Relaxed structures from a DFT study of an O vacancy near the interface of HfO2/SiO2 on Si(001)

They can include metastable forms and reference structures, such as a clean host or a free molecule. Learned potentials proposed many of the starting structures, and made any amorphous part.

A periodic cell (H4Hf33O129Si122, charge +1, net moment 1 μB), relaxed in r2SCAN:
288
Lattice="10.8885 0 0 0 10.8885 0 1.0762 -0.3654 37.9438" pbc="T T T"
O 2.776 2.76 0.081
Si 3.934 3.907 0.242
O 8.134 8.231 0.198
Si 1.747 7.257 0.277
Si 1.527 1.752 0.39
Si 9.336 9.336 0.367
Si 4.006 9.44 0.385
Si 7.104 6.999 0.505
Si 7.413 1.87 0.569
Si 9.097 3.63 0.582
Si 2.826 5.561 1.537
Si 2.749 0.096 1.612
Si 5.568 2.855 1.635
Si 0.11 8.255 1.647
Si 8.356 0.106 1.749
Si 5.511 8.226 1.712
Si 10.905 2.794 1.809
Si 8.246 5.439 1.794
Si 4.187 1.436 2.964
Si 1.464 4.223 2.998
Si 4.168 6.841 3.039
Si 9.686 6.837 3.038
Si 1.444 9.624 3.038
Si 6.914 9.606 3.035
Si 6.836 4.165 3.14
Si 9.696 1.363 3.194
Si 2.834 2.812 4.336
Si 5.534 0.077 4.375
Si 8.256 2.77 4.432
Si 0.138 5.523 4.432
Si 2.815 8.237 4.375
Si 8.294 8.221 4.373
Si 0.16 0.03 4.513
Si 5.509 5.53 4.472
Si 6.897 1.411 5.768
Si 1.522 1.453 5.779
Si 4.16 4.135 5.777
Si 9.646 4.143 5.77
Si 1.482 6.89 5.774
Si 6.933 6.885 5.776
Si 4.193 9.59 5.753
Si 9.641 9.552 5.791
Si 2.863 0.077 7.142
Si 8.276 0.051 7.11
Si 5.55 2.782 7.118
Si 11.017 2.789 7.133
Si 2.83 5.522 7.124
Si 8.291 5.506 7.138
Si 5.57 8.245 7.132
Si 11.006 8.208 7.151
Si 4.236 1.428 8.51
Si 9.638 1.41 8.471
Si 6.917 4.13 8.483
Si 1.483 4.17 8.488
Si 4.213 6.857 8.486
Si 9.653 6.857 8.521
Si 1.488 9.579 8.485
Si 6.946 9.595 8.498
Si 10.979 0.027 9.822
Si 2.881 2.833 9.827
Si 8.271 2.758 9.843
Si 2.873 8.231 9.847
Si 5.616 0.074 9.862
Si 5.574 5.495 9.853
Si 11.017 5.498 9.875
Si 8.29 8.227 9.872
Si 1.493 1.424 11.063
Si 9.614 4.129 11.19
Si 1.51 6.871 11.212
Si 6.92 6.86 11.219
Si 4.284 9.577 11.194
Si 6.957 1.405 11.281
Si 4.247 4.15 11.265
Si 9.634 9.583 11.263
Si 2.899 0.129 12.394
Si 10.998 2.701 12.426
Si 8.276 5.507 12.572
Si 2.897 5.561 12.597
Si 5.618 8.224 12.633
Si 11.042 8.225 12.578
Si 8.264 0.009 12.695
Si 5.611 2.775 12.652
Si 1.472 4.081 13.707
Si 1.61 9.651 13.747
Si 4.219 1.348 13.921
Si 9.734 1.363 13.925
Si 9.675 6.857 13.931
Si 6.958 4.158 14.026
Si 4.198 6.948 14.048
Si 6.947 9.524 14.16
Si 2.575 2.557 15.059
Si 10.884 5.225 15.068
Si 0.51 0.229 15.174
Si 8.681 3.009 15.182
Si 3.227 8.805 15.209
Si 5.034 10.44 15.238
Si 5.804 5.798 15.314
Si 8.192 7.885 15.468
O 1.513 1.443 15.622
O 9.79 4.129 15.683
O 7.003 6.811 15.768
H 0.789 5.853 16.148
O 3.042 3.371 16.391
O 8.14 2.222 16.512
H 5.296 -0.009 16.64
O 11.159 10.29 16.578
O 5.097 5.424 16.735
O 2.439 8.668 16.676
O 8.867 8.115 16.964
Si 1.247 9.388 17.53
Si 2.582 3.409 17.939
O 6.455 3.559 17.938
Si 7.848 2.736 18.015
O 10.011 5.935 17.996
O 1.054 3.994 18.061
Si 5.297 4.669 18.136
Si 9.759 7.525 18.193
O 11.188 8.279 18.233
O 2.685 1.918 18.539
O 9.214 3.489 18.507
O 3.808 4.234 18.646
Si 10.492 4.513 18.63
O 1.954 10.275 18.689
O 7.469 1.507 18.972
O 5.938 5.598 19.308
Si 2.082 0.782 19.496
O 8.995 7.749 19.645
O 0.591 1.313 19.888
O 6.702 10.072 19.988
O 10.739 4.757 20.205
Si 7.565 0.55 20.25
O 9.161 0.257 20.441
O 2.961 0.6 20.843
Si 6.416 5.19 20.802
Si 10.422 1.039 21.047
O 7.864 4.539 21.075
Si 9.222 7.991 21.233
Hf 6.04 8.79 21.303
O 5.331 4.144 21.443
O 6.415 6.654 21.529
O 7.115 1.212 21.649
O 10.398 8.944 21.6
O 3.301 5.755 21.677
Hf 9.751 4.467 21.812
O 10.066 2.418 21.906
O 4.196 8.227 21.932
O 9.356 6.579 22.091
O 7.884 8.569 22.073
O 2.892 3.145 22.17
Si 3.938 4.361 22.195
O 1.593 7.688 22.166
O 11.087 0.279 22.323
Si 3.055 7.175 22.392
O 5.439 10.265 22.58
Hf 3.188 1.024 22.749
O 11.336 4.812 23.139
Hf 0.736 9.233 23.121
Hf 7.616 6.62 23.338
O 2.63 9.961 23.284
Hf 6.626 0.833 23.527
O 4.941 1.934 23.578
O 1.643 1.8 23.725
O 6.511 4.988 23.84
Hf 10.484 1.536 23.938
O 3.893 4.587 23.858
O 8.459 1.968 24.012
O 8.904 4.855 23.959
O 3.381 7.191 24.07
O 5.92 7.59 24.074
Hf 4.483 9.179 24.126
Hf 1.893 3.816 24.153
Hf 10.486 6.027 24.712
O 11.511 7.83 24.673
O 10.694 10.598 24.73
O 8.78 7.44 24.787
O 6.281 10.124 24.895
Hf 7.56 3.59 25.014
Hf 5.082 5.905 25.001
O 3.776 0.305 25.079
O 11.054 3.062 25.247
O 6.628 1.654 25.54
O 1.427 5.469 25.462
Hf 4.59 2.177 25.697
O 2.769 2.999 25.886
O 5.641 3.992 25.961
Hf 2.195 7.301 26.022
O 3.761 8.752 26.044
O 6.76 6.257 26.34
O 3.804 6.015 26.537
O 8.684 9.747 26.528
O 9.852 5.99 26.606
Hf 6.894 10.621 26.745
O 1.526 0.761 26.848
Hf 8.37 7.56 26.772
Hf 10.596 10.423 26.773
O 8.06 3.735 26.91
O 1.331 9.103 26.897
Hf 3.091 10.459 26.911
O 9.995 1.444 27.028
Hf 1.008 2.705 27.129
O 4.755 0.887 27.357
O 6.6 8.786 27.571
Hf 6.567 4.89 27.889
O 1.956 6.869 28.102
O 10.035 7.899 28.076
O 7.345 1.121 28.168
O 10.46 3.9 28.183
O 2.31 3.771 28.311
Hf 8.952 2.478 28.373
O 4.958 3.676 28.494
Hf 3.438 5.463 28.509
O 8.093 6.132 28.558
Hf 10.019 5.826 28.735
O 5.298 6.379 28.871
O 2.803 9.714 28.896
O 10.687 10.316 28.883
Hf 0.886 8.516 28.99
Hf 5.678 1.872 29.175
O 0.972 1.84 29.344
O 7.363 3.433 29.398
Hf 5.946 8.282 29.406
O 5.527 10.447 29.635
O 3.812 1.478 29.878
Hf 2.418 2.924 30.174
O 11.108 6.921 30.197
O 9.334 1.835 30.28
O 2.896 5.102 30.389
O 7.557 8.133 30.434
Hf 3.725 10.355 30.489
Hf 10.95 0.467 30.601
O 9.626 4.6 30.713
O 4.523 8.444 30.842
O 0.918 9.302 30.943
O 5.921 2.463 31.224
Hf 7.989 3.194 31.389
O 2.013 0.816 31.565
O 1.128 3.55 31.672
Si 10.656 4.379 31.927
O 3.579 3.344 32.038
Si 7.834 8.368 32.008
O 7.148 4.893 32.057
Hf 11.274 7.689 32.064
O 2.478 7.182 32.233
O 9.952 0.08 32.336
O 7.53 9.91 32.346
O 9.325 7.904 32.383
Si 4.9 2.555 32.492
Hf 2.61 5.123 32.461
O 7.842 1.666 32.627
O 11.332 5.688 32.576
O 3.276 9.803 32.626
O 6.594 7.528 32.77
Hf 4.195 7.939 32.847
O 4.32 1.076 32.865
O 4.77 5.902 32.886
Si 8.462 0.223 32.953
Si 2.806 0.436 32.956
O 9.78 3.534 33.036
Si 6.414 5.868 33.076
O 5.468 3.299 33.825
O 1.954 0.723 34.266
O 2.458 5.393 34.414
O 7.129 5.729 34.527
O 8.273 0.053 34.572
Si 9.979 3.403 34.706
O 11.796 7.604 34.662
O 3.561 7.798 34.724
O 11.512 2.853 35.016
O 8.77 2.502 35.239
O 9.624 4.894 35.23
Si 2.351 6.815 35.162
O 9.154 7.426 35.216
O 3.465 2.533 35.256
Si 1.95 1.911 35.396
Si 5.096 2.788 35.351
O 6.179 1.563 35.509
Si 8.418 5.983 35.483
Si 7.792 1.235 35.564
Si 10.637 7.697 35.885
O 5.377 3.821 36.576
O 2.214 6.503 36.745
O 10.808 9.13 36.687
O 1.835 1.237 36.858
O 7.837 5.945 36.99
O 8.118 0.802 37.07
H 5.732 9.667 37.128
H 10.643 3.667 37.181
O 3.98 7.968 37.816

A periodic cell (H4Hf33O129Si122, charge +2), relaxed in HSE06:
288
Lattice="10.8885 0 0 0 10.8885 0 1.0762 -0.3654 37.9438" pbc="T T T"
O 2.798 2.722 0.113
O 8.247 8.091 0.163
Si 3.958 3.859 0.271
Si 1.55 1.716 0.416
Si 1.802 7.185 0.415
Si 9.347 9.263 0.391
Si 4.025 9.386 0.41
Si 7.131 6.953 0.535
Si 7.439 1.827 0.595
Si 9.115 3.582 0.63
Si 2.769 0.053 1.623
Si 2.879 5.489 1.623
Si 5.59 2.805 1.657
Si 0.133 8.22 1.679
Si 5.55 8.196 1.735
Si 8.367 0.046 1.762
Si 10.931 2.751 1.839
Si 8.252 5.387 1.827
Si 4.205 1.391 2.98
Si 1.48 4.17 3.044
Si 4.221 6.804 3.078
Si 9.693 6.795 3.057
Si 1.474 9.592 3.06
Si 6.936 9.567 3.068
Si 9.719 1.307 3.203
Si 6.848 4.114 3.167
Si 5.552 0.042 4.393
Si 8.278 2.72 4.439
Si 2.857 2.762 4.361
Si 2.844 8.198 4.39
Si 8.315 8.182 4.396
Si 0.181 -0.013 4.532
Si 0.156 5.489 4.451
Si 5.541 5.485 4.506
Si 1.542 1.411 5.797
Si 6.917 1.374 5.78
Si 4.178 4.094 5.794
Si 9.662 4.101 5.776
Si 6.959 6.845 5.799
Si 1.503 6.856 5.784
Si 9.662 9.513 5.807
Si 4.214 9.555 5.766
Si 8.296 0.016 7.116
Si 5.572 2.746 7.126
Si 11.036 2.754 7.138
Si 2.848 5.487 7.131
Si 8.316 5.466 7.149
Si 5.591 8.21 7.14
Si 2.884 0.039 7.153
Si 11.029 8.172 7.16
Si 4.255 1.395 8.514
Si 9.656 1.378 8.472
Si 1.5 4.137 8.489
Si 6.936 4.096 8.487
Si 4.23 6.824 8.488
Si 9.676 6.821 8.524
Si 1.507 9.546 8.489
Si 6.965 9.563 8.499
Si 10.998 -0.004 9.817
Si 8.289 2.727 9.841
Si 2.899 2.804 9.822
Si 5.592 5.464 9.847
Si 2.893 8.201 9.845
Si 5.637 0.044 9.859
Si 11.038 5.466 9.874
Si 8.31 8.196 9.865
Si 1.51 1.396 11.052
Si 9.631 4.103 11.18
Si 1.529 6.844 11.204
Si 6.935 6.833 11.205
Si 4.303 9.55 11.185
Si 6.974 1.377 11.274
Si 4.264 4.123 11.256
Si 9.652 9.555 11.252
Si 2.919 0.106 12.378
Si 11.013 2.673 12.407
Si 5.627 2.75 12.637
Si 2.918 5.539 12.582
Si 8.292 5.486 12.553
Si 5.636 8.199 12.617
Si 11.06 8.2 12.561
Si 8.281 -0.019 12.679
Si 1.486 4.059 13.677
Si 1.627 9.628 13.724
Si 4.235 1.327 13.903
Si 9.746 1.341 13.904
Si 9.687 6.838 13.908
Si 6.972 4.141 13.998
Si 4.215 6.931 14.03
Si 6.962 9.498 14.137
Si 2.586 2.541 15.032
Si 10.895 5.202 15.034
Si 0.526 0.212 15.142
Si 8.69 2.992 15.151
Si 3.245 8.79 15.185
Si 5.053 10.417 15.208
Si 5.824 5.783 15.29
Si 8.206 7.868 15.447
O 1.525 1.426 15.579
O 9.799 4.109 15.637
O 7.023 6.791 15.739
H 0.794 5.824 16.119
O 3.032 3.364 16.362
O 8.143 2.221 16.483
O 11.181 10.277 16.545
H 5.322 -0.04 16.609
O 5.116 5.408 16.708
O 2.464 8.668 16.654
O 8.878 8.11 16.939
Si 1.267 9.384 17.5
Si 2.578 3.412 17.909
O 6.459 3.549 17.922
Si 7.856 2.737 17.983
O 1.059 4.008 18.045
O 10.025 5.944 17.975
Si 5.303 4.657 18.11
Si 9.776 7.531 18.168
O 11.206 8.278 18.199
O 2.664 1.923 18.51
O 9.214 3.503 18.469
O 3.811 4.226 18.609
Si 10.494 4.52 18.604
O 1.959 10.277 18.663
O 7.494 1.508 18.944
O 5.933 5.584 19.288
Si 2.068 0.787 19.462
O 9.025 7.764 19.625
O 0.573 1.301 19.859
O 6.694 10.09 19.964
Si 7.558 0.563 20.228
O 10.719 4.751 20.183
O 9.146 0.264 20.452
O 2.943 0.627 20.813
Si 6.391 5.197 20.788
Si 10.415 1.048 21.029
O 7.837 4.562 21.092
Si 9.218 7.998 21.214
Hf 6.025 8.8 21.263
O 5.302 4.164 21.438
O 6.378 6.663 21.508
O 7.09 1.234 21.617
O 10.368 8.961 21.63
O 3.281 5.785 21.679
Hf 9.735 4.482 21.788
O 10.058 2.427 21.887
O 4.189 8.254 21.935
O 7.863 8.555 22.032
O 9.348 6.588 22.073
O 2.863 3.183 22.165
Si 3.914 4.39 22.188
O 1.589 7.73 22.157
O 11.095 0.304 22.307
Si 3.045 7.207 22.385
O 5.461 10.26 22.561
Hf 3.145 1.062 22.711
O 11.3 4.825 23.137
Hf 0.732 9.265 23.114
Hf 7.594 6.632 23.304
O 2.633 10 23.274
Hf 6.604 0.862 23.489
O 4.9 1.931 23.552
O 1.621 1.842 23.716
O 6.493 5.008 23.845
Hf 10.469 1.571 23.908
O 3.875 4.607 23.851
O 8.88 4.878 23.95
O 8.437 1.997 24
O 3.366 7.218 24.062
O 5.906 7.601 24.069
Hf 4.481 9.202 24.106
Hf 1.871 3.851 24.151
Hf 10.457 6.056 24.694
O 11.49 7.86 24.663
O 10.683 10.646 24.722
O 8.751 7.448 24.768
O 6.262 10.161 24.878
Hf 7.541 3.618 25.01
Hf 5.068 5.925 24.994
O 3.754 0.334 25.1
O 11.033 3.08 25.246
O 1.398 5.504 25.445
O 6.597 1.689 25.51
Hf 4.56 2.201 25.669
O 2.74 3.033 25.887
O 5.621 4.018 25.968
Hf 2.178 7.336 25.998
O 3.738 8.783 26.027
O 6.731 6.289 26.349
O 3.778 6.039 26.525
O 8.674 9.774 26.509
O 9.821 6.017 26.594
Hf 6.898 -0.221 26.709
Hf 8.349 7.584 26.751
Hf 10.588 10.457 26.758
O 1.507 0.794 26.87
O 8.024 3.758 26.92
O 1.318 9.137 26.888
Hf 3.077 10.489 26.903
O 9.98 1.474 27.046
Hf 0.978 2.734 27.117
O 4.725 0.949 27.359
O 6.574 8.85 27.555
Hf 6.548 4.928 27.89
O 10.018 7.923 28.048
O 1.945 6.901 28.08
O 7.305 1.152 28.166
O 10.428 3.923 28.2
O 2.272 3.809 28.327
Hf 8.917 2.508 28.369
O 4.934 3.729 28.523
Hf 3.42 5.495 28.477
O 8.071 6.166 28.559
Hf 10 5.865 28.716
O 5.254 6.438 28.858
O 2.799 9.726 28.894
O 10.668 10.333 28.873
Hf 0.866 8.526 28.97
Hf 5.64 1.9 29.166
O 0.955 1.868 29.384
O 7.335 3.454 29.413
Hf 5.878 8.351 29.364
O 5.457 10.48 29.643
O 3.778 1.511 29.896
Hf 2.397 2.964 30.172
O 11.083 6.944 30.169
O 9.298 1.851 30.279
O 2.897 5.159 30.393
O 7.476 8.235 30.405
Hf 3.661 10.396 30.5
Hf 10.921 0.483 30.575
O 9.599 4.616 30.785
O 4.49 8.484 30.877
O 0.924 9.331 30.916
O 5.911 2.459 31.247
Hf 7.973 3.214 31.384
O 1.992 0.813 31.593
O 1.133 3.645 31.681
O 3.575 3.394 32.031
Si 10.649 4.445 31.983
Si 7.775 8.417 31.972
O 7.125 4.907 32.081
Hf 11.217 7.787 32.083
O 9.931 0.059 32.31
O 2.462 7.227 32.312
O 9.24 7.896 32.321
Hf 2.589 5.181 32.395
O 7.495 9.944 32.398
Si 4.875 2.581 32.497
O 11.339 5.759 32.624
O 7.872 1.707 32.667
O 3.268 9.826 32.711
O 6.556 7.562 32.751
Hf 4.185 7.986 32.823
Si 8.466 0.251 32.949
O 4.276 1.117 32.887
O 4.759 5.943 32.901
Si 2.775 0.462 32.988
O 9.835 3.587 33.119
Si 6.404 5.906 33.07
O 5.444 3.304 33.845
O 11.34 8.349 34.151
O 1.914 0.765 34.288
O 2.577 5.26 34.464
O 7.132 5.789 34.527
O 8.37 0.08 34.588
Si 10.017 3.46 34.771
O 3.728 7.689 34.853
O 11.542 2.907 35.105
O 3.489 2.498 35.308
O 8.809 2.55 35.295
O 9.644 4.967 35.289
O 9.073 7.485 35.303
Si 1.961 1.921 35.443
Si 5.115 2.769 35.364
Si 2.915 6.465 35.388
Si 10.373 8.374 35.365
O 6.235 1.577 35.51
Si 8.39 5.989 35.522
Si 7.848 1.264 35.577
O 5.371 3.805 36.598
O 10.783 9.155 36.675
O 2.312 6.334 36.841
O 1.848 1.213 36.888
O 7.801 5.939 37.013
O 8.164 0.792 37.073
H 5.725 9.586 37.127
H 10.638 3.628 37.225
O 4.01 7.881 37.861

A periodic cell (H4Hf33O129Si122, charge +1, net moment 1 μB), relaxed in HSE06:
288
Lattice="10.8885 0 0 0 10.8885 0 1.0762 -0.3654 37.9438" pbc="T T T"
O 2.795 2.718 0.106
O 8.219 8.135 0.221
Si 3.937 3.877 0.264
Si 1.711 7.237 0.268
Si 1.54 1.719 0.404
Si 9.376 9.262 0.373
Si 3.997 9.39 0.38
Si 7.134 6.965 0.524
Si 7.425 1.842 0.598
Si 9.1 3.596 0.624
Si 2.808 5.533 1.524
Si 2.756 0.056 1.616
Si 8.367 0.049 1.737
Si 5.573 2.824 1.655
Si 0.132 8.226 1.69
Si 5.523 8.197 1.704
Si 10.915 2.756 1.825
Si 8.245 5.401 1.829
Si 4.19 1.401 2.968
Si 1.466 4.197 3.002
Si 4.166 6.812 3.023
Si 6.916 9.577 3.034
Si 9.688 6.807 3.056
Si 1.456 9.605 3.06
Si 9.694 1.319 3.19
Si 6.832 4.13 3.162
Si 2.837 2.784 4.333
Si 5.539 0.047 4.375
Si 8.261 2.733 4.431
Si 0.143 5.492 4.439
Si 2.828 8.208 4.375
Si 8.293 8.194 4.376
Si 0.16 0.004 4.521
Si 5.5 5.506 4.471
Si 1.524 1.431 5.779
Si 6.9 1.38 5.766
Si 4.159 4.107 5.774
Si 9.648 4.111 5.767
Si 1.488 6.864 5.77
Si 6.929 6.858 5.772
Si 9.641 9.523 5.791
Si 4.2 9.562 5.751
Si 8.279 0.024 7.106
Si 2.866 0.051 7.133
Si 5.553 2.756 7.109
Si 11.019 2.764 7.131
Si 2.832 5.496 7.12
Si 8.291 5.478 7.127
Si 5.574 8.22 7.129
Si 11.01 8.181 7.144
Si 4.237 1.404 8.5
Si 9.64 1.386 8.463
Si 1.484 4.147 8.481
Si 6.919 4.104 8.472
Si 4.215 6.833 8.477
Si 9.654 6.83 8.508
Si 1.49 9.556 8.473
Si 6.949 9.571 8.491
Si 10.982 0.003 9.807
Si 5.619 0.052 9.849
Si 8.273 2.736 9.83
Si 2.883 2.812 9.813
Si 5.576 5.471 9.837
Si 2.876 8.21 9.833
Si 11.018 5.476 9.863
Si 8.294 8.203 9.857
Si 1.494 1.402 11.045
Si 4.249 4.13 11.248
Si 9.615 4.109 11.173
Si 6.92 6.838 11.198
Si 1.512 6.852 11.194
Si 4.286 9.556 11.178
Si 9.637 9.562 11.244
Si 6.958 1.384 11.265
Si 2.903 0.112 12.373
Si 10.999 2.679 12.403
Si 8.276 5.49 12.549
Si 5.612 2.757 12.631
Si 2.902 5.546 12.575
Si 5.621 8.204 12.611
Si 11.045 8.206 12.556
Si 8.267 -0.013 12.672
Si 1.474 4.064 13.675
Si 1.613 9.633 13.722
Si 4.22 1.332 13.897
Si 9.732 1.345 13.901
Si 9.673 6.842 13.904
Si 6.958 4.144 13.998
Si 4.202 6.934 14.028
Si 6.951 9.502 14.132
Si 2.575 2.546 15.032
Si 10.88 5.205 15.031
Si 0.514 0.216 15.141
Si 8.676 2.993 15.153
Si 3.233 8.794 15.18
Si 5.04 10.422 15.201
Si 5.812 5.786 15.292
Si 8.196 7.871 15.447
O 1.511 1.432 15.578
O 9.784 4.113 15.636
O 7.01 6.798 15.739
H 0.777 5.826 16.119
O 3.025 3.36 16.367
O 8.137 2.221 16.491
O 11.173 10.285 16.548
H 5.307 -0.035 16.603
O 5.113 5.41 16.715
O 2.455 8.676 16.652
O 8.871 8.105 16.942
Si 1.261 9.391 17.502
Si 2.575 3.41 17.915
O 6.457 3.549 17.927
Si 7.854 2.736 17.992
O 10.024 5.945 17.987
O 1.057 4.009 18.051
Si 5.302 4.659 18.117
Si 9.77 7.533 18.173
O 11.199 8.284 18.198
O 2.662 1.924 18.522
O 9.214 3.503 18.471
O 3.81 4.225 18.612
Si 10.493 4.52 18.616
O 1.956 10.28 18.666
O 7.492 1.512 18.959
O 5.933 5.582 19.297
Si 2.07 0.785 19.477
O 9.023 7.769 19.63
O 0.576 1.297 19.877
O 6.693 10.09 19.978
Si 7.559 0.563 20.244
O 10.721 4.746 20.192
O 9.148 0.264 20.457
O 2.949 0.621 20.823
Si 6.402 5.196 20.796
Si 10.416 1.043 21.046
O 7.846 4.553 21.087
Si 9.223 7.996 21.222
Hf 6.033 8.799 21.285
O 5.313 4.165 21.447
O 6.396 6.663 21.513
O 7.097 1.227 21.636
O 10.384 8.949 21.63
O 3.29 5.78 21.687
Hf 9.74 4.477 21.806
O 10.064 2.424 21.9
O 4.196 8.247 21.933
O 7.875 8.56 22.045
O 9.348 6.583 22.074
O 2.882 3.174 22.175
Si 3.926 4.387 22.202
O 1.598 7.72 22.169
O 11.085 0.292 22.322
Si 3.055 7.202 22.396
O 5.466 10.257 22.582
Hf 3.164 1.052 22.727
O 11.312 4.818 23.143
Hf 0.739 9.256 23.127
Hf 7.604 6.633 23.323
O 2.638 9.99 23.279
Hf 6.619 0.851 23.516
O 4.916 1.926 23.568
O 1.631 1.83 23.713
Hf 10.479 1.561 23.931
O 3.885 4.607 23.861
O 6.504 5.008 23.851
O 8.45 1.99 24.009
O 8.891 4.874 23.953
O 3.379 7.216 24.072
O 5.915 7.601 24.076
Hf 4.485 9.201 24.128
Hf 1.882 3.84 24.162
Hf 10.472 6.049 24.706
O 11.504 7.852 24.675
O 10.694 10.632 24.732
O 8.767 7.445 24.778
O 6.271 10.153 24.904
Hf 7.548 3.612 25.021
Hf 5.078 5.921 25.011
O 3.767 0.319 25.102
O 11.053 3.07 25.253
O 6.612 1.684 25.52
O 1.414 5.495 25.451
Hf 4.577 2.187 25.687
O 2.758 3.017 25.885
O 5.63 4.011 25.968
Hf 2.191 7.32 26.023
O 3.75 8.772 26.042
O 6.746 6.28 26.351
O 3.792 6.036 26.544
O 8.681 9.77 26.522
O 9.839 6.012 26.6
Hf 6.892 -0.245 26.749
Hf 8.362 7.581 26.768
Hf 10.595 10.451 26.774
O 1.523 0.779 26.864
O 8.041 3.757 26.92
O 1.33 9.127 26.9
Hf 3.087 10.475 26.922
O 9.996 1.468 27.047
Hf 1.004 2.721 27.141
O 4.751 0.921 27.361
O 6.61 8.818 27.59
Hf 6.561 4.918 27.899
O 1.95 6.888 28.098
O 10.034 7.917 28.061
O 7.331 1.151 28.166
O 10.451 3.923 28.187
O 2.306 3.792 28.322
Hf 8.94 2.504 28.38
O 4.956 3.712 28.518
Hf 3.432 5.484 28.519
O 8.09 6.161 28.557
Hf 10.016 5.854 28.72
O 5.285 6.415 28.88
O 2.81 9.723 28.907
O 10.687 10.333 28.879
Hf 0.883 8.538 28.982
Hf 5.668 1.897 29.181
O 0.974 1.867 29.358
O 7.356 3.454 29.412
Hf 5.943 8.314 29.427
O 5.514 10.466 29.635
O 3.811 1.501 29.895
Hf 2.419 2.952 30.19
O 11.096 6.948 30.182
O 9.324 1.849 30.276
O 2.887 5.115 30.4
O 7.552 8.173 30.458
Hf 3.721 10.375 30.504
Hf 10.945 0.491 30.593
O 9.625 4.597 30.743
O 4.543 8.482 30.887
O 0.916 9.321 30.931
O 5.923 2.474 31.242
Hf 7.984 3.223 31.4
O 2.011 0.83 31.573
O 1.138 3.566 31.696
Si 10.665 4.391 31.948
O 3.59 3.38 32.048
Si 7.843 8.391 32.028
O 7.135 4.91 32.088
Hf 11.282 7.711 32.05
O 2.491 7.202 32.229
O 9.965 0.112 32.331
O 9.329 7.904 32.391
O 7.558 9.931 32.386
Si 4.898 2.576 32.505
Hf 2.611 5.152 32.481
O 7.865 1.694 32.636
O 11.348 5.714 32.551
O 3.272 9.829 32.643
O 6.611 7.555 32.797
O 4.306 1.103 32.872
Hf 4.184 7.963 32.893
Si 8.488 0.256 32.964
Si 2.798 0.459 32.964
O 4.79 5.943 32.964
O 9.81 3.571 33.083
Si 6.44 5.901 33.117
O 5.461 3.306 33.845
O 1.95 0.744 34.276
O 2.399 5.45 34.427
O 7.209 5.769 34.54
O 8.318 0.104 34.586
O 11.744 7.651 34.595
Si 10.011 3.444 34.747
O 3.484 7.838 34.747
O 11.53 2.866 35.063
Si 2.257 6.867 35.178
O 3.475 2.529 35.28
O 8.787 2.556 35.273
O 9.696 4.943 35.273
O 9.174 7.471 35.324
Si 10.456 8.473 35.289
Si 1.961 1.914 35.421
Si 5.104 2.787 35.367
O 6.204 1.579 35.513
Si 8.482 6.015 35.524
Si 7.819 1.28 35.578
O 5.377 3.805 36.603
O 10.883 9.112 36.725
O 2.073 6.578 36.758
O 1.854 1.216 36.87
O 7.864 5.923 37.01
O 8.137 0.823 37.076
H 5.71 9.622 37.12
H 10.624 3.64 37.219
O 3.975 7.914 37.815
